Relaxed surfaces of FeSe2 (Pa-3)

Miller indices refer to the conventional cell with roughly a = 5.8 Å. A slab's termination, or an adsorbate's site, needn't be the most stable one. Unless it was free, the lattice is the bulk crystal's, which may come from another functional.

A (100) slab (8 Fe and 16 Se atoms), relaxed in r2SCAN:
24
Lattice="5.7707 0 0 0 5.7707 0 0 0 24.2093" pbc="T T F"
Se 2.139 2.104 7.09
Se 0.746 4.99 7.09
Fe 2.824 0.048 7.9
Fe 0.061 2.934 7.9
Se 5.053 0.727 8.404
Se 3.603 3.613 8.404
Se 2.169 0.715 9.972
Se 0.716 3.6 9.972
Fe 2.887 2.885 10.652
Fe 5.769 5.77 10.652
Se 5.065 2.177 11.371
Se 3.591 5.062 11.371
Se 2.179 2.177 12.838
Se 0.706 5.062 12.838
Fe 0.002 2.885 13.557
Fe 2.884 5.77 13.557
Se 5.054 0.715 14.238
Se 3.602 3.6 14.238
Se 2.168 0.727 15.805
Se 0.718 3.613 15.805
Fe 5.71 0.048 16.309
Fe 2.946 2.934 16.309
Se 5.024 2.104 17.12
Se 3.632 4.99 17.12

A (211) slab (20 Fe and 40 Se atoms), relaxed in r2SCAN with the first 18 atoms held:
60
Lattice="8.161 0 0 0 9.9951 0 0 0 25.9193" pbc="T T F"
Se 5.121 2.074 11.181
Se 7.162 4.59 11.205
Fe 0 0 11.782
Fe 4.08 0 11.782
Se 0.999 5.406 12.359
Se 3.04 7.921 12.383
Se 4.08 4.59 12.936
Se 0 2.074 12.984
Fe 2.04 3.332 12.96
Fe 6.121 3.332 12.96
Se 6.121 7.105 12.96
Se 6.121 9.553 12.96
Se 1.041 8.737 13.537
Se 3.081 1.258 13.561
Fe 0 6.663 14.138
Fe 4.08 6.663 14.138
Se 5.08 2.074 14.715
Se 7.12 4.59 14.739
Se 0.155 9.258 7.504
Se 1.154 2.275 7.574
Se 2.928 4.03 7.59
Se 4.335 1.145 8.066
Se 6.202 3.798 8.162
Se 6.026 6.28 8.242
Fe 2.176 0.234 8.332
Fe 6.251 9.859 8.502
Fe 7.965 7.309 8.599
Se 1.029 5.362 8.834
Se 2.978 8.049 8.756
Fe 4.118 3.322 9.385
Fe 8.145 3.323 9.42
Se 5.016 8.704 10.037
Se 7.159 1.242 10.056
Fe 2.014 6.695 10.544
Se 2.07 0.472 10.596
Se 2.055 2.895 10.628
Se 4.077 5.401 10.566
Fe 6.142 6.659 10.582
Se 8.153 7.95 10.683
Se 2.023 3.741 15.32
Se 2.029 6.186 15.305
Fe 6.133 9.993 15.335
Se 8.141 1.261 15.364
Se 4.096 8.738 15.437
Fe 2.052 9.987 15.362
Se 5.095 5.375 15.836
Se 7.154 7.93 15.904
Fe 4.048 3.312 16.512
Fe 8.128 3.35 16.529
Se 3.108 1.208 17.149
Se 1.127 8.67 17.082
Fe 6.108 6.594 17.413
Fe 0.788 0.98 17.489
Fe 2.055 6.517 17.569
Se 6.524 0.535 17.727
Se 6.044 2.902 17.749
Se 8.091 5.563 17.839
Se 4.121 7.68 17.761
Se 3.032 4.481 18.302
Se 0.925 2.939 18.563

A (111) slab (16 Fe and 32 Se atoms), relaxed in r2SCAN with the first 18 atoms held:
48
Lattice="8.161 0 0 4.0805 7.0676 0 0 0 27.4668" pbc="T T F"
Se 3.04 0.601 11.66
Se 6.121 2.332 11.66
Se 3.081 4.135 11.66
Se 6.121 0.024 12.476
Se 1.041 1.755 12.476
Se 5.08 5.289 12.476
Se 8.161 4.712 13.291
Fe 0 0 13.733
Fe 4.08 0 13.733
Fe 2.04 3.534 13.733
Fe 6.121 3.534 13.733
Se 4.08 2.356 14.175
Se 7.162 1.779 14.991
Se 11.201 5.313 14.991
Se 6.121 7.044 14.991
Se 9.16 2.933 15.807
Se 6.121 4.736 15.807
Se 9.202 6.467 15.807
Se 4.372 6.749 6.442
Se 7.51 2.726 8.135
Fe 0.847 0.976 8.169
Se 10.133 4.839 8.233
Fe 3.978 5.69 8.311
Se 6.955 6.621 8.314
Se 4.961 0.639 9.087
Se 2.137 2.534 9.215
Se 5.146 3.992 9.186
Se 8.162 0.024 10.053
Fe 10.167 5.909 10.335
Fe 4.089 2.349 10.43
Fe 8.224 2.388 10.37
Fe 6.101 5.843 10.384
Se 8.144 4.72 10.793
Se 4.116 2.371 16.722
Fe 1.981 1.138 17.116
Fe 4.076 4.743 17.07
Fe 8.173 4.714 17.056
Fe 6.141 1.194 17.171
Se 8.109 0.015 17.413
Se 7.209 6.465 18.327
Se 7.169 3.064 18.359
Se 10.169 4.618 18.352
Fe 3.996 1.492 18.794
Se 5.041 4.008 19.119
Fe 5.098 6.261 19.131
Se 1.899 2.269 19.233
Se 5.795 0.413 19.464
Se 8.038 0.124 20.717

A (110) slab (12 Fe and 24 Se atoms), relaxed in r2SCAN:
36
Lattice="5.7707 0 0 0 8.161 0 0 0 26.423" pbc="T T F"
Se 5.493 6.182 7.167
Se 3.669 3.107 8.092
Se 2.214 5.071 8.063
Fe 5.711 4.196 8.258
Fe 5.666 8.066 8.325
Se 3.485 8.135 9.003
Se 0.732 2.039 9.093
Fe 2.903 2.037 10.108
Fe 2.829 6.132 10.141
Se 5.009 5.127 10.201
Se 0.665 7.128 10.225
Se 5.055 2.028 11.141
Se 2.152 4.081 11.176
Fe 5.751 0.009 12.209
Se 2.165 1.004 12.174
Fe 5.741 4.064 12.187
Se 3.564 7.173 12.187
Se 3.561 4.08 13.173
Se 0.676 6.121 13.25
Se 5.05 1.036 14.249
Fe 2.865 2.031 14.214
Se 0.679 3.028 14.236
Fe 2.856 6.137 14.236
Se 5.037 6.12 15.247
Se 2.17 0.012 15.282
Se 3.55 3.074 16.198
Se 2.124 5.074 16.222
Fe 0.018 0.003 16.315
Fe 5.715 4.069 16.282
Se 3.617 0.001 17.33
Se 0.599 2.066 17.42
Fe 2.78 2.135 18.098
Fe 2.826 6.005 18.165
Se 0.783 7.095 18.331
Se 5.099 5.13 18.36
Se 2.608 4.02 19.256

A (221) slab (48 Fe and 96 Se atoms), relaxed in r2SCAN:
144
Lattice="8.161 0 0 0 24.4829 0 0 0 25.6813" pbc="T T F"
Se 2.247 0.755 7.134
Se 8.15 8.784 7.077
Se 4.123 21.932 7.217
Se 1.175 6.699 7.26
Se 5.476 18.915 7.458
Se 2.073 17.337 7.732
Se 6.083 5.854 7.792
Se 2.665 14.844 7.78
Se 7.364 1.84 7.878
Se 4.973 15.627 8.089
Fe 6.083 21.013 8.125
Se 0.963 3.475 8.187
Fe 6.194 8.372 8.203
Fe 2.04 8.769 8.246
Se 6.546 12.686 8.301
Fe 2.153 21.162 8.268
Fe 3.276 23.758 8.326
Fe 0.739 0.025 8.587
Se 2.961 10.781 8.616
Se 0.116 20.036 8.676
Se 7.121 23.033 8.733
Se 4.041 7.771 8.849
Fe 4.118 17.747 8.935
Fe 0.048 5.467 9.018
Se 8.07 15.349 9.012
Se 4.148 3.141 9.134
Fe 0.104 17.664 9.053
Fe 4.138 5.454 9.16
Se 5.127 0.008 9.292
Se 0.989 12.233 9.272
Se 6.166 10.505 9.502
Se 3.112 19.729 9.741
Se 1.967 22.778 9.807
Fe 2.116 2.083 9.882
Fe 6.105 2.067 9.917
Se 7.244 7.432 9.908
Fe 6.071 14.24 9.854
Fe 1.963 14.31 9.891
Se 6.164 17.993 10.205
Se 5.108 21.066 10.215
Se 2.062 5.737 10.257
Se 1.039 8.84 10.279
Se 4.024 13.257 10.546
Se 0.036 1.05 10.609
Se 7.138 4.099 10.655
Se 3.052 16.334 10.678
Fe 4.038 10.883 10.824
Fe 0.005 10.871 10.934
Fe 4.083 23.135 10.915
Fe 8.13 23.129 10.911
Se 1.055 17.659 11.137
Se 0.001 20.712 11.143
Se 5.142 5.421 11.213
Se 4.102 8.503 11.192
Se 3.087 0.723 11.634
Se 2.056 3.743 11.632
Se 7.121 12.935 11.594
Se 6.108 15.994 11.583
Fe 2.045 19.715 11.875
Fe 6.136 19.717 11.873
Fe 2.063 7.474 11.951
Fe 6.155 7.469 11.965
Se 5.089 2.053 12.116
Se 2.034 11.203 12.11
Se 0.961 14.282 12.057
Se 6.119 23.459 12.138
Se 7.121 9.53 12.649
Se 4.084 18.698 12.59
Se 3.043 21.759 12.611
Se 0.03 6.462 12.723
Fe 4.074 16.335 12.817
Fe 8.148 16.329 12.809
Fe 0.007 4.068 12.864
Fe 4.094 4.073 12.872
Se 5.121 10.872 13.032
Se 4.051 13.941 12.958
Se 8.157 1.705 13.091
Se 1.038 23.127 13.07
Se 6.122 21.427 13.543
Se 3.119 6.12 13.624
Se 2.047 9.199 13.572
Se 7.153 18.35 13.566
Fe 2.017 12.929 13.73
Fe 6.087 12.933 13.716
Fe 2.036 0.688 13.807
Fe 6.106 0.685 13.808
Se 2.024 16.659 14.049
Se 0.994 19.679 14.047
Se 6.133 4.409 14.098
Se 5.12 7.467 14.087
Se 3.026 2.743 14.544
Se 8.139 11.899 14.49
Se 7.1 14.981 14.468
Se 4.08 24.174 14.538
Fe 4.075 9.532 14.748
Fe 4.111 21.756 14.77
Fe 8.158 21.75 14.767
Fe 0.042 9.519 14.857
Se 1.029 4.068 15.003
Se 5.104 16.303 15.027
Se 0.056 7.145 15.135
Se 4.044 19.353 15.073
Se 3.041 11.563 15.402
Se 2.019 14.665 15.424
Se 6.077 2.409 15.476
Se 7.133 23.82 15.466
Fe 2.118 6.092 15.79
Fe 6.17 6.163 15.827
Se 4.997 12.971 15.773
Fe 1.964 18.32 15.799
Fe 6.136 18.336 15.765
Se 0.969 0.674 15.94
Se 2.114 22.107 15.874
Se 6.076 9.898 16.179
Se 3.091 8.169 16.409
Se 7.115 20.394 16.389
Fe 8.103 14.948 16.521
Se 8.094 17.261 16.548
Fe 3.977 2.739 16.628
Fe 8.124 2.655 16.746
Se 4.171 5.054 16.67
Fe 4.033 14.936 16.663
Se 0.04 12.631 16.832
Se 5.121 21.852 16.948
Se 3.965 0.366 17.006
Se 1.119 9.621 17.066
Fe 3.341 20.378 17.095
Se 5.696 7.717 17.38
Fe 2.041 11.633 17.435
Fe 0.805 21.127 17.355
Fe 1.927 23.723 17.413
Fe 6.047 12.031 17.478
Se 3.117 16.928 17.494
Se 7.268 4.776 17.592
Fe 6.158 23.873 17.556
Se 4.877 18.563 17.804
Se 2.008 3.066 17.949
Se 1.416 5.558 17.902
Se 6.158 14.548 17.889
Se 6.766 1.487 18.223
Se 2.906 13.704 18.422
Se 1.833 19.648 18.547
Se 8.118 22.953 18.464
Se 4.091 11.618 18.604
